Relaxed crystal structures

Pt13In9 (C2/m), relaxed in r2SCAN:
{"group": "C2/m", "cell": {"a": 11.263, "b": 8.866, "c": 9.582, "beta": 125.58}, "sites": [["Pt", "2a", 0, 0, 0], ["Pt", "4f", 0.25, 0.25, 0.5], ["Pt", "4h", 0, 0.2459, 0.5], ["Pt", "4i", 0.2554, 0, 0.0067], ["Pt", "4i", 0.4557, 0, 0.6783], ["Pt", "8j", 0.1987, 0.2588, 0.1581], ["In", "2b", 0, 0.5, 0], ["In", "4i", 0.18, 0, 0.6207], ["In", "4i", 0.2975, 0, 0.3342], ["In", "8j", 0.0364, 0.2122, 0.8091]]}

Pt2In3 (P-3m1), relaxed in r2SCAN:
{"group": "P-3m1", "cell": {"a": 4.567, "c": 5.568}, "sites": [["Pt", "2d", "1/3", "2/3", 0.1622], ["In", "1a", 0, 0, 0], ["In", "2d", "1/3", "2/3", 0.6505]]}

PtInGa (F-43m), relaxed in r2SCAN:
{"group": "F-43m", "cell": {"a": 6.192}, "sites": [["Pt", "4a", 0, 0, 0], ["In", "4c", 0.25, 0.25, 0.25], ["Ga", "4d", 0.75, 0.75, 0.75]]}

MgPtIn (F-43m), relaxed in PBEsol:
{"group": "F-43m", "cell": {"a": 6.297}, "sites": [["Pt", "4a", 0, 0, 0], ["In", "4c", 0.25, 0.25, 0.25], ["Mg", "4d", 0.75, 0.75, 0.75]]}

MgPt2In (Fm-3m), relaxed in PBEsol:
{"group": "Fm-3m", "cell": {"a": 6.409}, "sites": [["Mg", "4a", 0, 0, 0], ["In", "4b", 0.5, 0.5, 0.5], ["Pt", "8c", 0.25, 0.25, 0.25]]}

PtInAl (F-43m), relaxed in r2SCAN:
{"group": "F-43m", "cell": {"a": 6.176}, "sites": [["Pt", "4a", 0, 0, 0], ["In", "4c", 0.25, 0.25, 0.25], ["Al", "4d", 0.75, 0.75, 0.75]]}

PtInAl (P4/nmm), relaxed in r2SCAN:
{"group": "P4/nmm", "origin": 2, "cell": {"a": 4.327, "c": 6.234}, "sites": [["Al", "2a", 0.75, 0.25, 0], ["In", "2b", 0.75, 0.25, 0.5], ["Pt", "2c", 0.25, 0.25, 0.2149]]}

PtInAl (R-3m), relaxed in PBEsol:
{"group": "R-3m", "cell": {"a": 4.292, "c": 21.797}, "sites": [["Pt", "6c", 0, 0, 0.2585], ["In", "6c", 0, 0, 0.1257], ["Al", "6c", 0, 0, 0.3724]]}

Pt2In3Al (Pn-3m), relaxed in r2SCAN:
{"group": "Pn-3m", "origin": 1, "cell": {"a": 6.297}, "sites": [["Al", "2a", 0, 0, 0], ["Pt", "4b", 0.25, 0.25, 0.25], ["In", "6d", 0, 0.5, 0.5]]}

Pt2In3Al (I-42d), relaxed in PBEsol:
{"group": "I-42d", "cell": {"a": 6.726, "c": 11.064}, "sites": [["Al", "4a", 0, 0, 0], ["In", "4b", 0, 0, 0.5], ["Pt", "8d", 0.1989, 0.25, 0.125], ["In", "8d", 0.7702, 0.25, 0.125]]}

Pt2In3Al (I-42d), relaxed in PBEsol:
{"group": "I-42d", "cell": {"a": 6.253, "c": 12.542}, "sites": [["Al", "4a", 0, 0, 0], ["In", "4b", 0, 0, 0.5], ["Pt", "8d", 0.2281, 0.25, 0.125], ["In", "8c", 0, 0, 0.2544]]}

PtInAl (R-3m), relaxed in r2SCAN:
{"group": "R-3m", "cell": {"a": 4.305, "c": 21.889}, "sites": [["Pt", "6c", 0, 0, 0.2587], ["In", "6c", 0, 0, 0.1254], ["Al", "6c", 0, 0, 0.372]]}

PtInAl (P4/mmm), relaxed in r2SCAN:
{"group": "P4/mmm", "cell": {"a": 4.333, "c": 12.435}, "sites": [["Pt", "1a", 0, 0, 0], ["Al", "4i", 0, 0.5, 0.1142], ["Pt", "2h", 0.5, 0.5, 0.2207], ["In", "4i", 0, 0.5, 0.364], ["Pt", "1b", 0, 0, 0.5]]}

PtInAl (Cmce), relaxed in r2SCAN:
{"group": "Cmce", "cell": {"a": 12.442, "b": 6.053, "c": 6.062}, "sites": [["Pt", "8d", 0.1397, 0, 0], ["Al", "8e", 0.25, 0.2505, 0.25], ["In", "8f", 0, 0.3182, 0.1813]]}
